Relaxed point defects in CsYGeS4 (P21)

Each is one defect in a periodic cell, named by the atoms that it adds and removes. Nearby atoms may have rearranged, and its site needn't be the most stable one. Unless it was free, the lattice is the bulk crystal's, which may come from another functional.

One interstitial Ge atom (Cs8Ge9S32Y8, charge +2), relaxed in r2SCAN:
57
Lattice="-3.688 6.7765 -8.8291 -3.688 -6.7765 -8.8291 -12.9581 0 0.3608" pbc="T T T"
S -14.505 -0.413 -16.782
Ge -15.511 0.728 -14.864
Cs -7.116 -0.045 -13.714
Cs -12.72 -0.185 -13.364
Cs -10.307 -3.51 -12.549
Cs -10.375 3.353 -12.473
Cs -16.928 -3.327 -12.36
Cs -17.125 3.389 -12.324
S -9.852 -0.123 -11.327
S -16.368 -0.026 -11.231
S -6.6 5.076 -10.574
S -6.632 -1.703 -10.487
S -6.34 -5.046 -10.386
S -12.863 -5.049 -10.316
S -13.137 -1.662 -10.348
S -6.403 1.698 -10.339
S -13.027 5.059 -10.323
Ge -5.105 -0.101 -10.211
S -12.819 1.715 -10.151
Ge -11.572 -0.107 -9.96
S -9.585 -4.002 -9.256
S -9.633 2.815 -9.17
S -16.042 2.846 -9.056
S -16.058 -3.948 -9.034
Y -8.303 0.124 -9.022
Y -14.817 0.211 -8.919
Y -5.611 -3.22 -8.352
Y -5.576 3.508 -8.362
Y -12.096 -3.192 -8.343
S -4.294 6.204 -8.255
S -4.31 -0.586 -8.187
Y -12.087 3.478 -8.096
S -10.786 -0.633 -7.967
Ge -8.797 -3.629 -7.245
Ge -8.797 3.263 -7.181
Ge -15.351 -3.285 -7.076
S -7.498 5.069 -7.128
S -13.756 -5.103 -6.962
Ge -15.284 3.289 -7.024
S -7.211 -5.13 -6.92
S -7.655 -1.766 -6.949
S -13.934 -1.647 -6.862
S -7.29 1.66 -6.852
S -14.021 5.126 -6.898
S -13.773 1.695 -6.684
S -3.982 -3.444 -5.995
S -4.035 3.341 -6.031
S -10.639 -3.825 -5.925
S -10.488 3.417 -5.795
Cs -3.343 0.053 -4.898
Cs -9.932 0.036 -4.721
S -12.675 -0.051 -2.481
S -6.135 -0.148 -2.507
Ge -1.399 -0.104 -1.434
Ge -7.907 -0.053 -1.25
Y -4.523 0.144 -0.291
Y -11.143 0.056 -0.199

One interstitial Ge atom (Cs8Ge9S32Y8, charge +3, atomic moments summing to 0.7 μB), loosely relaxed in r2SCAN:
57
Lattice="-3.688 6.7765 -8.8291 -3.688 -6.7765 -8.8291 -12.9581 0 0.3608" pbc="T T T"
S -7.748 -0.276 -17.018
Cs -13.649 -0.058 -13.631
Cs -7.065 -0.347 -13.533
Cs -10.547 -3.47 -12.588
Cs -17.097 3.335 -12.459
Cs -10.408 3.312 -12.532
Cs -16.735 -3.428 -12.427
S -9.79 -0.153 -11.456
S -16.315 -0.137 -11.191
S -13.154 -1.675 -10.495
S -12.837 4.919 -10.532
S -6.393 -5.119 -10.383
S -6.592 -1.693 -10.389
S -6.348 1.663 -10.385
S -6.394 5.045 -10.433
S -12.824 -5.194 -10.336
S -12.666 1.755 -10.348
Ge -11.545 -0.168 -10.169
Ge -5.065 -0.104 -10.23
S -9.584 -3.981 -9.267
S -9.445 2.796 -9.246
Y -8.386 0.111 -9.058
Y -14.587 0.449 -9.075
S -15.959 3.114 -9.128
S -16.456 -3.553 -8.952
Y -12.185 -3.263 -8.38
Y -6.123 -3.373 -8.304
Y -5.567 3.361 -8.313
Y -11.903 3.49 -8.195
S -10.893 -0.614 -8.107
S -4.178 -0.08 -8.096
S -10.769 6.181 -8.105
Ge -3.141 -4.962 -7.448
Ge -16.067 -2.021 -7.36
Ge -9.057 -3.561 -7.167
Ge -8.685 3.226 -7.21
Ge -15.175 3.336 -7.058
S -7.39 5.032 -7.066
S -13.906 -5.174 -7.034
S -7.776 -1.732 -6.954
S -14.018 -1.501 -7.014
S -7.212 1.575 -6.903
S -13.843 5.085 -6.853
S -7.518 -5.173 -6.805
S -13.673 1.73 -6.798
S -4.235 -3.001 -6.088
S -3.953 3.309 -6.084
S -10.849 -3.547 -5.949
S -10.398 3.285 -5.864
Cs -9.978 -0.081 -4.79
Cs -3.201 0.227 -4.702
S -6 -0.106 -2.648
S -12.569 -0.007 -2.406
Ge -1.309 -0.05 -1.415
Ge -7.737 -0.156 -1.348
Y -10.796 -0.28 -0.287
Y -4.602 0.028 -0.256

One interstitial Ge atom (Cs8Ge9S32Y8, charge +1, atomic moments summing to 0.6 μB), relaxed in r2SCAN:
57
Lattice="-3.688 6.7765 -8.8291 -3.688 -6.7765 -8.8291 -12.9581 0 0.3608" pbc="T T T"
Ge -15.513 0.495 -15.015
Cs -7.136 0.071 -13.737
Cs -12.711 -0.19 -13.367
Cs -10.313 -3.497 -12.545
Cs -10.468 3.349 -12.487
Cs -16.901 -3.326 -12.334
Cs -17.039 3.394 -12.345
S -9.858 -0.128 -11.319
S -16.364 -0.018 -11.235
S -6.546 5.085 -10.597
S -6.642 -1.674 -10.516
S -6.33 -5.035 -10.422
S -6.415 1.728 -10.374
S -13.135 -1.694 -10.324
S -13.058 5.067 -10.318
S -12.838 -5.067 -10.229
Ge -5.115 -0.066 -10.234
S -12.825 1.691 -10.14
Ge -11.581 -0.136 -9.95
S -9.62 -4.022 -9.263
S -9.618 2.776 -9.184
S -16.017 2.858 -9.056
S -16.119 -3.904 -8.994
Y -8.299 0.109 -9.026
Y -14.83 0.179 -8.893
Y -5.62 -3.178 -8.355
Y -5.549 3.512 -8.381
Y -12.146 -3.222 -8.234
S -4.365 -0.501 -8.195
S -4.294 6.214 -8.24
Y -12.067 3.476 -8.123
S -10.676 6.204 -8.051
S -10.78 -0.642 -7.96
Ge -8.817 -3.665 -7.257
Ge -8.775 3.25 -7.199
S -7.473 5.053 -7.151
S -7.205 -5.15 -6.97
Ge -15.422 -3.333 -6.958
S -7.707 -1.776 -6.953
Ge -15.254 3.315 -7.026
S -14.008 -1.61 -6.866
S -7.263 1.652 -6.87
S -13.967 5.153 -6.885
S -13.792 -5.046 -6.79
S -13.76 1.707 -6.686
S -4.192 -3.271 -5.969
S -4.009 3.387 -6.035
S -10.62 -3.959 -5.929
S -10.464 3.39 -5.809
Cs -3.323 0.07 -4.911
Cs -9.931 0.036 -4.707
S -6.139 -0.14 -2.587
S -12.615 -0.026 -2.437
Ge -1.366 -0.076 -1.431
Ge -7.876 -0.092 -1.262
Y -4.498 0.136 -0.343
Y -11.116 0.155 -0.102

S in place of one Cs atom (Cs7Ge8S33Y8, charge +1), loosely relaxed in r2SCAN:
56
Lattice="-3.688 6.7765 -8.8291 -3.688 -6.7765 -8.8291 -12.9581 0 0.3608" pbc="T T T"
Cs -13.566 0.097 -13.612
S -7.073 -1.351 -13.218
Cs -10.633 -3.317 -12.591
Cs -10.579 3.359 -12.601
Cs -16.956 3.319 -12.368
Cs -16.666 -3.387 -12.243
S -9.975 0.02 -11.498
S -16.166 0.055 -11.268
S -6.684 -1.653 -11.186
S -6.63 5.118 -10.67
Ge -5.023 -0.134 -10.474
S -6.303 1.678 -10.489
S -6.288 -5.056 -10.365
S -13.079 5.053 -10.358
S -13.114 -1.687 -10.342
S -12.858 -5.079 -10.25
Ge -11.625 -0.057 -10.062
S -12.937 1.742 -10.117
S -9.636 -4.031 -9.355
Y -8.4 0.303 -9.269
S -9.537 2.904 -9.281
S -15.947 -4.106 -8.978
Y -14.766 0.077 -8.808
S -4.357 -0.924 -8.516
Y -5.779 3.657 -8.544
S -16.291 2.559 -8.389
Y -12.033 -3.234 -8.215
Y -12.013 3.56 -8.169
S -4.299 6.122 -8.215
Y -5.388 -3.6 -8.149
S -10.747 -0.532 -8.084
S -10.769 6.218 -8.085
S -7.362 -1.743 -7.636
Ge -8.757 -3.463 -7.413
Ge -8.759 3.319 -7.235
S -7.523 5.161 -7.105
Ge -15.152 -3.62 -6.961
S -7.224 1.725 -6.994
S -7.341 -5.108 -6.9
S -14.004 -1.714 -6.825
S -13.897 5.128 -6.824
S -13.544 -5.119 -6.734
Ge -15.063 3.297 -6.715
S -13.592 1.658 -6.582
S -3.88 -3.677 -5.914
S -10.369 -3.283 -5.946
S -10.433 3.361 -5.85
S -3.603 3.571 -5.271
Cs -3.555 -0.104 -5.053
Cs -9.904 0.028 -4.747
S -6.192 -0.082 -2.665
S -12.592 -0.137 -2.387
Ge -1.356 -0.125 -1.412
Ge -7.886 -0.1 -1.271
Y -4.645 0.181 -0.344
Y -11.042 0.109 -0.048

S in place of one Cs atom (Cs7Ge8S33Y8, charge -1), relaxed in r2SCAN:
56
Lattice="-3.688 6.7765 -8.8291 -3.688 -6.7765 -8.8291 -12.9581 0 0.3608" pbc="T T T"
Cs -13.529 0.029 -13.585
Cs -10.309 -3.303 -12.598
Cs -10.269 3.306 -12.571
Cs -16.866 -3.41 -12.421
S -7.023 -2.157 -12.372
Cs -17.169 3.261 -12.435
S -9.819 -0.044 -11.396
S -16.317 -0.085 -11.273
S -6.601 5.089 -10.583
S -6.296 -5.068 -10.382
S -13.056 -1.674 -10.401
S -6.632 -1.7 -10.44
S -6.374 1.726 -10.388
S -13.041 5.095 -10.418
S -12.807 -5.051 -10.265
Ge -5.056 -0.049 -10.266
S -12.829 1.737 -10.244
Ge -11.545 -0.068 -10.068
S -9.55 -3.943 -9.258
S -16.046 2.825 -9.158
S -9.581 2.855 -9.241
S -16.023 -3.984 -9.082
Y -8.346 0.237 -9.07
Y -14.768 0.156 -8.96
Y -5.572 3.545 -8.411
Y -5.498 -3.351 -8.298
S -4.292 -0.602 -8.261
Y -12.028 -3.225 -8.226
Y -12.072 3.562 -8.215
S -4.269 6.2 -8.214
S -10.756 6.237 -8.081
S -10.792 -0.534 -8.03
Ge -8.768 -3.464 -7.244
Ge -8.797 3.33 -7.223
Ge -15.206 -3.524 -7.077
S -7.46 -1.67 -7.129
Ge -15.275 3.28 -7.128
S -7.511 5.129 -7.107
S -7.278 -5.083 -6.901
S -13.978 -1.674 -6.941
S -7.303 1.723 -6.887
S -14.007 5.089 -6.941
S -13.648 -5.081 -6.809
S -13.741 1.691 -6.797
S -4.064 3.186 -6.195
S -3.926 -3.495 -6.035
S -10.477 -3.405 -5.876
S -10.515 3.372 -5.872
Cs -3.28 0.028 -4.929
Cs -9.818 0.013 -4.74
S -6.125 -0.063 -2.637
S -12.629 -0.132 -2.439
Ge -1.358 -0.128 -1.397
Ge -7.844 -0.081 -1.274
Y -4.584 0.17 -0.308
Y -11.07 0.132 -0.103

S in place of one Cs atom (Cs7Ge8S33Y8, charge -3), loosely relaxed in r2SCAN:
56
Lattice="-3.688 6.7765 -8.8291 -3.688 -6.7765 -8.8291 -12.9581 0 0.3608" pbc="T T T"
Cs -13.603 -0.032 -13.501
S -6.305 -0.02 -13.492
Cs -10.165 -3.286 -12.509
Cs -17.38 -3.243 -12.47
Cs -17.243 3.1 -12.45
Cs -10.109 3.208 -12.514
Ge -5.62 -0.062 -11.491
S -9.856 -0.07 -11.339
S -16.324 -0.179 -11.176
S -6.567 5.071 -10.506
S -6.708 -1.776 -10.442
S -6.461 1.727 -10.36
S -12.992 5.049 -10.436
S -12.746 -5.089 -10.283
S -6.281 -5.067 -10.281
S -13.08 -1.72 -10.334
S -12.88 1.667 -10.158
Ge -11.573 -0.113 -9.988
S -9.532 -3.992 -9.169
S -9.585 2.789 -9.175
S -15.98 -3.97 -9.089
Y -8.182 0.08 -9.061
S -16.071 2.79 -9.128
Y -15.032 0.05 -8.827
Y -5.551 3.415 -8.363
Y -5.402 -2.989 -8.308
Y -12.02 -3.239 -8.204
Y -12.062 3.477 -8.207
S -4.218 6.157 -8.203
S -4.326 -0.581 -8.102
S -10.733 6.178 -8.051
S -10.73 -0.591 -7.997
Ge -8.801 3.266 -7.172
Ge -15.192 -3.56 -7.055
Ge -8.764 -3.539 -7.131
Ge -15.26 3.244 -7.122
S -13.973 5.046 -7.018
S -7.49 5.053 -7.047
S -13.615 -5.124 -6.874
S -13.928 -1.735 -6.854
S -7.516 -1.716 -6.942
S -7.273 -5.132 -6.822
S -7.292 1.667 -6.833
S -13.755 1.655 -6.734
S -3.991 3.183 -6.099
S -3.902 -3.588 -6.018
S -10.521 -3.483 -5.812
S -10.537 3.319 -5.829
Cs -3.289 -0.142 -4.954
Cs -9.917 -0.03 -4.715
S -6.064 -0.083 -2.573
S -12.645 -0.11 -2.446
Ge -1.344 -0.124 -1.356
Ge -7.808 -0.13 -1.246
Y -4.536 0.149 -0.205
Y -11.061 0.13 -0.129

S in place of one Cs atom (Cs7Ge8S33Y8, charge -2, atomic moments summing to 0.6 μB), loosely relaxed in r2SCAN:
56
Lattice="-3.688 6.7765 -8.8291 -3.688 -6.7765 -8.8291 -12.9581 0 0.3608" pbc="T T T"
Cs -13.363 0.004 -13.589
Cs -10.267 3.332 -12.545
Cs -17.277 3.379 -12.469
Cs -16.542 -3.465 -12.379
Cs -9.87 -3.21 -12.407
S -6.063 -1.327 -12.273
S -16.001 0.349 -11.464
S -9.855 0.059 -11.418
Ge -4.989 -0.062 -10.862
S -6.635 5.032 -10.591
S -6.347 -5.123 -10.444
S -13.047 -1.675 -10.394
S -6.365 1.661 -10.431
S -13.061 5.078 -10.382
S -12.864 -5.074 -10.199
S -7.359 -2.069 -10.156
S -12.78 1.765 -10.217
Ge -11.533 -0.068 -10.054
S -9.546 2.829 -9.215
S -16.132 -4.107 -9.075
S -9.728 -4.092 -9.091
S -16.016 2.862 -9.121
Y -8.266 0.134 -9.036
Y -14.78 0.227 -9.033
S -4.346 -0.768 -8.813
Y -5.673 -3.25 -8.446
Y -5.556 3.463 -8.432
Y -12.123 -3.222 -8.158
Y -12.033 3.543 -8.197
S -4.322 6.147 -8.232
S -10.79 -0.575 -8.028
S -10.765 6.175 -8.046
Ge -8.732 3.285 -7.218
Ge -15.336 -3.521 -7.105
Ge -8.856 -3.496 -7.138
Ge -15.24 3.302 -7.091
S -7.457 5.086 -7.097
S -14.12 -1.652 -6.991
S -7.323 -5.103 -6.911
S -7.572 -1.696 -6.894
S -7.228 1.688 -6.863
S -13.964 5.096 -6.893
S -13.775 -5.062 -6.755
S -13.729 1.686 -6.782
S -4.023 3.194 -6.152
S -4.072 -3.376 -6.102
S -10.448 3.328 -5.866
S -10.585 -3.451 -5.78
Cs -3.433 -0.047 -5.058
Cs -9.808 -0.016 -4.708
S -6.166 -0.041 -2.593
S -12.637 -0.169 -2.433
Ge -1.4 -0.175 -1.426
Ge -7.879 -0.092 -1.22
Y -4.599 0.13 -0.268
Y -11.118 0.103 -0.059

S in place of one Cs atom (Cs7Ge8S33Y8, charge -4, atomic moments summing to 0.6 μB), loosely relaxed in r2SCAN:
56
Lattice="-3.688 6.7765 -8.8291 -3.688 -6.7765 -8.8291 -12.9581 0 0.3608" pbc="T T T"
S -6.457 -0.086 -13.463
Cs -13.579 -0.047 -13.493
Cs -17.422 -3.251 -12.5
Cs -17.34 3.083 -12.472
Cs -9.694 -3.225 -12.417
Cs -9.849 3.182 -12.429
Ge -5.693 -0.082 -11.483
S -9.869 -0.061 -11.281
S -16.384 -0.171 -11.232
S -12.952 5.051 -10.453
S -6.62 5.058 -10.514
S -6.77 -1.791 -10.396
S -6.541 1.736 -10.367
S -12.714 -5.074 -10.304
S -6.33 -5.039 -10.281
S -13.092 -1.725 -10.329
S -12.888 1.67 -10.178
Ge -11.6 -0.115 -9.954
S -16.094 2.791 -9.193
S -16.019 -3.955 -9.122
S -9.549 -4.009 -9.098
S -9.602 2.748 -9.096
Y -8.192 0.094 -8.976
Y -15.064 0.044 -8.881
Y -5.578 3.439 -8.417
Y -5.447 -3.034 -8.324
S -4.208 6.154 -8.28
Y -12.031 -3.26 -8.204
Y -12.068 3.485 -8.212
S -4.344 -0.607 -8.108
S -10.718 6.176 -8.053
S -10.749 -0.614 -7.968
Ge -15.247 3.254 -7.199
Ge -15.188 -3.54 -7.111
Ge -8.772 -3.545 -7.064
Ge -8.809 3.265 -7.094
S -13.964 5.069 -7.044
S -7.485 5.055 -7.019
S -13.634 -5.138 -6.902
S -13.931 -1.71 -6.88
S -7.519 -1.72 -6.877
S -7.258 -5.131 -6.771
S -13.765 1.633 -6.803
S -7.278 1.676 -6.766
S -3.986 3.16 -6.18
S -3.893 -3.546 -6.057
S -10.559 -3.497 -5.782
S -10.59 3.333 -5.791
Cs -3.277 -0.129 -4.966
Cs -9.854 -0.009 -4.704
S -6.032 -0.078 -2.57
S -12.586 -0.057 -2.499
Ge -1.349 -0.114 -1.442
Ge -7.785 -0.117 -1.25
Y -11.057 0.129 -0.163
Y -4.515 0.144 -0.185

S in place of one Y atom (Cs8Ge8S33Y7, charge +1), loosely relaxed in r2SCAN:
56
Lattice="-3.688 6.7765 -8.8291 -3.688 -6.7765 -8.8291 -12.9581 0 0.3608" pbc="T T T"
Cs -6.956 -0.112 -13.765
Cs -13.83 0.063 -13.641
Cs -10.545 3.463 -12.723
Cs -16.95 -3.51 -12.379
Cs -10.17 -3.303 -12.429
Cs -17.026 3.352 -12.421
S -16.491 -0.008 -11.24
S -9.553 0.305 -11.04
S -6.462 -1.999 -10.765
S -6.588 4.985 -10.508
S -6.327 -5.169 -10.41
S -12.942 1.697 -10.411
S -13.031 4.943 -10.433
S -12.75 -1.704 -10.278
S -6.55 1.6 -10.297
S -12.824 -5.216 -10.226
Ge -5.25 -0.299 -10.22
Ge -11.531 0.082 -9.95
S -9.274 3.042 -9.259
S -9.672 -4.071 -9.209
S -16.031 -4.079 -9.091
S -8.595 0.99 -9.145
S -16.138 2.711 -9.081
Y -14.871 0.065 -8.988
Y -5.612 -3.283 -8.41
Y -5.562 3.539 -8.305
Y -12.143 -3.527 -8.151
S -4.341 -0.669 -8.244
Y -12.053 3.283 -8.216
S -10.666 5.903 -8.177
S -4.26 6.136 -8.218
S -10.739 0.439 -7.934
Ge -8.799 -3.422 -7.267
S -7.539 -1.654 -7.227
Ge -15.291 -3.617 -7.073
Ge -15.286 3.174 -7.086
S -14.003 -1.797 -6.989
Ge -8.704 3.424 -7.003
S -13.935 4.93 -6.984
S -7.332 -5.077 -6.918
S -7.305 1.74 -6.9
S -7.435 5.198 -6.939
S -13.801 1.542 -6.807
S -13.789 -5.252 -6.718
S -4.016 -3.568 -6.051
S -3.993 3.238 -6.027
S -10.552 -3.345 -5.92
S -10.514 3.352 -5.825
Cs -3.347 -0.148 -4.936
Cs -9.698 -0.056 -4.719
S -6.121 -0.067 -2.663
S -12.634 -0.192 -2.439
Ge -1.369 -0.203 -1.411
Ge -7.828 -0.246 -1.313
Y -4.576 0.169 -0.268
Y -11.072 0.004 -0.149

S in place of one Y atom (Cs8Ge8S33Y7, charge +3), loosely relaxed in r2SCAN:
56
Lattice="-3.688 6.7765 -8.8291 -3.688 -6.7765 -8.8291 -12.9581 0 0.3608" pbc="T T T"
Cs -6.891 -0.209 -13.686
Cs -14.026 0.186 -13.685
Cs -10.638 3.445 -12.7
Cs -10.399 -3.385 -12.579
Cs -16.9 -3.666 -12.409
Cs -17.011 3.262 -12.326
S -16.691 -0.333 -11.115
S -9.627 0.396 -11.064
S -6.541 4.995 -10.499
S -6.199 -5.134 -10.412
S -13.092 1.676 -10.407
S -13.002 4.926 -10.439
S -12.816 -5.245 -10.269
S -6.506 1.645 -10.269
S -12.749 -1.701 -10.248
S -6.881 -1.904 -10.059
Ge -11.598 0.137 -10.011
Ge -5.275 -0.181 -9.939
S -9.681 -4.217 -9.426
S -9.383 3.267 -9.254
S -8.767 1.149 -9.126
S -15.847 -4.089 -9.049
S -16.173 2.614 -9.029
Y -14.858 -0.031 -8.922
Y -5.295 -3.51 -8.31
Y -5.567 3.553 -8.264
Y -12.103 -3.551 -8.231
S -7.611 -1.52 -8.152
Y -12.095 3.327 -8.215
S -10.64 5.965 -8.209
S -4.224 6.162 -8.18
S -4.309 -0.765 -8.059
S -10.737 0.599 -8.001
Ge -8.766 -3.47 -7.611
Ge -15.297 3.095 -7.053
S -7.265 -4.945 -6.975
Ge -15.121 -3.691 -6.988
Ge -8.781 3.553 -7.006
S -13.897 -1.843 -6.924
S -7.46 1.788 -6.928
S -13.978 4.884 -6.947
S -7.423 5.266 -6.916
S -13.777 1.483 -6.792
S -13.604 -5.311 -6.695
S -10.318 -3.025 -6.163
S -3.864 -3.685 -5.97
S -3.997 3.184 -5.984
S -10.573 3.498 -5.807
Cs -3.22 -0.157 -4.85
Cs -9.925 0.134 -4.666
S -6.082 -0.151 -2.722
S -12.57 -0.257 -2.408
Ge -7.795 -0.259 -1.37
Ge -1.299 -0.215 -1.389
Y -4.52 0.097 -0.361
Y -11.01 -0.062 -0.123

S in place of one Y atom (Cs8Ge8S33Y7, charge -1), loosely relaxed in r2SCAN:
56
Lattice="-3.688 6.7765 -8.8291 -3.688 -6.7765 -8.8291 -12.9581 0 0.3608" pbc="T T T"
S -14.531 -0.471 -16.819
Cs -7.116 0.025 -13.671
Cs -13.492 -0.053 -13.547
Cs -10.472 -3.467 -12.551
Cs -16.873 -3.365 -12.355
Cs -10.43 3.29 -12.447
Cs -16.837 3.34 -12.307
S -10.125 -0.128 -11.799
S -16.285 -0.067 -11.192
S -6.436 -1.752 -10.662
S -6.589 5.07 -10.552
S -6.229 1.837 -10.476
S -6.375 -5.093 -10.368
S -12.858 -5.087 -10.254
S -13.146 -1.7 -10.308
S -13.103 5.062 -10.334
Ge -11.571 -0.113 -10.211
Ge -5.116 -0.007 -10.224
S -12.82 1.712 -10.129
S -9.654 -4.153 -9.261
S -8.578 -0.936 -9.275
S -9.626 3.082 -9.222
S -15.998 -3.946 -9.062
S -16.011 2.841 -8.983
Y -14.799 0.171 -8.89
Y -5.504 -3.226 -8.469
S -10.566 -0.638 -8.256
Y -5.593 3.459 -8.337
Y -12.078 -3.298 -8.228
S -4.317 -0.558 -8.209
S -4.275 6.218 -8.216
Y -12.004 3.585 -8.106
S -7.716 -1.641 -7.494
Ge -8.837 -3.627 -7.303
Ge -8.749 3.274 -7.224
S -7.498 5.14 -7.063
Ge -15.249 -3.457 -7.031
Ge -15.23 3.305 -6.974
S -7.196 -5.026 -6.896
S -13.951 -1.657 -6.864
S -7.212 1.76 -6.84
S -13.986 5.141 -6.819
S -13.754 -5.07 -6.718
S -13.713 1.701 -6.662
S -4.04 -3.414 -6.069
S -3.988 3.328 -5.982
S -10.471 -3.453 -5.87
S -10.454 3.331 -5.804
Cs -3.331 0.005 -4.904
Cs -9.772 0.022 -4.824
S -6.19 -0.151 -2.598
S -12.63 -0.056 -2.409
Ge -1.386 -0.118 -1.399
Ge -7.893 -0.124 -1.213
Y -4.627 0.027 -0.275
Y -11.083 0.127 -0.067

S in place of one Y atom (Cs8Ge8S33Y7, charge -3), loosely relaxed in r2SCAN:
56
Lattice="-3.688 6.7765 -8.8291 -3.688 -6.7765 -8.8291 -12.9581 0 0.3608" pbc="T T T"
Cs -6.786 0.018 -13.708
Cs -13.573 -0.021 -13.561
Cs -10.614 -3.42 -12.521
Cs -10.527 3.4 -12.55
Cs -16.535 -3.371 -12.257
Cs -16.862 3.372 -12.268
S -10.45 -0.014 -11.855
S -8.725 -1.003 -11.284
S -16.206 0.06 -11.166
S -6.046 -1.952 -10.749
S -6.593 5.064 -10.539
S -6.212 1.778 -10.427
S -6.38 -5.106 -10.334
S -13.266 -1.728 -10.274
S -13.112 5.094 -10.339
S -12.868 -5.047 -10.181
Ge -5.067 -0.065 -10.217
S -12.916 1.749 -10.128
Ge -11.697 -0.12 -10.009
S -9.65 3.006 -9.274
S -9.626 -4.061 -9.168
S -16.029 -4.016 -8.939
S -16.005 2.858 -8.946
Y -14.788 0.168 -8.817
Y -5.582 -3.193 -8.359
Y -5.576 3.448 -8.332
Y -12.045 -3.165 -8.152
S -4.276 -0.539 -8.17
S -4.273 6.185 -8.182
S -10.839 -0.66 -8.103
Y -12.019 3.539 -8.144
S -10.847 6.268 -7.998
Ge -8.742 3.244 -7.293
Ge -8.747 -3.488 -7.207
S -7.462 -1.732 -7.073
S -7.532 5.119 -7.109
S -7.288 -5.15 -6.894
Ge -15.263 -3.513 -6.927
Ge -15.234 3.299 -6.93
S -14.021 -1.689 -6.757
S -7.183 1.772 -6.846
S -13.947 5.115 -6.818
S -13.698 -5.081 -6.666
S -13.716 1.703 -6.605
S -4.042 -3.484 -5.959
S -3.999 3.336 -5.96
S -10.435 3.309 -5.857
S -10.46 -3.428 -5.802
Cs -9.645 -0.014 -4.937
Cs -3.4 0.013 -4.872
S -6.207 -0.075 -2.581
S -12.626 -0.059 -2.358
Ge -1.397 -0.123 -1.356
Ge -7.911 -0.084 -1.199
Y -4.643 0.116 -0.227
Y -11.082 0.146 -0.014

S in place of one Y atom (Cs8Ge8S33Y7, charge +2, atomic moments summing to 0.7 μB), loosely relaxed in r2SCAN:
56
Lattice="-3.688 6.7765 -8.8291 -3.688 -6.7765 -8.8291 -12.9581 0 0.3608" pbc="T T T"
Cs -13.999 0.082 -13.698
Cs -6.815 -0.137 -13.648
Cs -10.731 3.438 -12.725
Cs -10.475 -3.37 -12.604
Cs -16.81 -3.664 -12.365
Cs -16.77 3.26 -12.314
S -16.524 -0.409 -11.08
S -9.736 0.39 -11.09
S -6.543 5.013 -10.505
S -6.215 -5.117 -10.413
S -13.153 1.653 -10.435
S -6.198 1.738 -10.398
S -13.037 4.911 -10.409
S -12.838 -5.246 -10.274
S -12.857 -1.77 -10.329
S -6.831 -1.832 -10.07
Ge -5.157 -0.135 -9.968
Ge -11.717 0.062 -9.95
S -9.68 -4.199 -9.463
S -8.825 1.153 -9.412
S -9.462 3.174 -9.332
S -15.844 -4.071 -9.017
S -16.126 2.692 -8.951
Y -14.81 -0.009 -8.84
Y -12.105 -3.515 -8.259
Y -5.305 -3.488 -8.312
Y -5.565 3.555 -8.255
Y -12.137 3.228 -8.183
S -10.676 5.999 -8.189
S -4.24 6.205 -8.165
S -7.545 -1.55 -8.135
S -4.28 -0.731 -8.045
S -11.133 0.437 -7.906
Ge -8.736 -3.491 -7.647
Ge -8.747 3.407 -7.082
S -7.251 -4.981 -6.999
Ge -15.125 -3.648 -6.958
S -7.513 5.231 -7.003
S -13.861 -1.83 -6.88
S -7.305 1.789 -6.902
Ge -15.325 3.195 -6.949
S -13.935 4.931 -6.897
S -13.602 -5.268 -6.685
S -13.879 1.546 -6.668
S -10.281 -3.079 -6.176
S -3.886 -3.649 -5.957
S -4.043 3.325 -5.915
S -10.537 3.395 -5.855
Cs -3.27 -0.104 -4.83
Cs -9.826 0.107 -4.746
S -6.139 -0.177 -2.728
S -12.561 -0.235 -2.388
Ge -1.306 -0.192 -1.382
Ge -7.831 -0.271 -1.34
Y -4.561 0.076 -0.38
Y -11.014 -0.052 -0.088

S in place of one Y atom (Cs8Ge8S33Y7, charge -2, atomic moments summing to 0.6 μB), loosely relaxed in r2SCAN:
56
Lattice="-3.688 6.7765 -8.8291 -3.688 -6.7765 -8.8291 -12.9581 0 0.3608" pbc="T T T"
S -14.549 -0.469 -16.833
Cs -6.741 -0.041 -13.774
Cs -13.579 0.01 -13.566
Cs -10.522 3.502 -12.574
Cs -10.411 -3.357 -12.501
Cs -16.59 -3.444 -12.289
Cs -16.952 3.339 -12.3
S -10.304 0.102 -11.687
S -16.243 0.014 -11.189
S -8.535 -0.524 -10.951
S -6.096 -2.024 -10.757
S -6.605 5.001 -10.525
S -6.327 1.637 -10.401
S -13.087 5.114 -10.374
S -6.379 -5.161 -10.332
S -13.187 -1.697 -10.338
S -12.863 -5.021 -10.217
Ge -5.076 -0.154 -10.225
S -12.923 1.765 -10.137
Ge -11.711 -0.077 -9.909
S -9.634 3.043 -9.267
S -9.589 -4.006 -9.188
S -16.041 -4.034 -8.976
S -16.082 2.793 -8.973
Y -14.82 0.146 -8.842
Y -5.587 -3.27 -8.336
Y -5.628 3.427 -8.303
Y -12.034 -3.183 -8.16
S -4.286 -0.607 -8.187
Y -12.02 3.574 -8.161
S -4.271 6.149 -8.196
S -10.837 -0.642 -8.039
Ge -8.769 3.266 -7.258
Ge -8.743 -3.463 -7.199
S -7.434 -1.726 -7.08
S -7.536 5.129 -7.073
Ge -15.258 -3.541 -6.97
Ge -15.263 3.271 -6.979
S -7.312 -5.151 -6.878
S -13.988 5.094 -6.882
S -14.025 -1.709 -6.813
S -7.221 1.789 -6.781
S -13.687 -5.101 -6.707
S -13.739 1.689 -6.656
S -4.015 -3.544 -5.971
S -4.009 3.313 -5.971
S -10.48 3.341 -5.858
S -10.471 -3.412 -5.817
Cs -9.654 0.009 -4.891
Cs -3.37 -0.033 -4.884
S -6.185 -0.022 -2.585
S -12.645 -0.118 -2.386
Ge -1.404 -0.185 -1.369
Ge -7.902 -0.051 -1.217
Y -4.647 0.105 -0.221
Y -11.09 0.141 -0.067
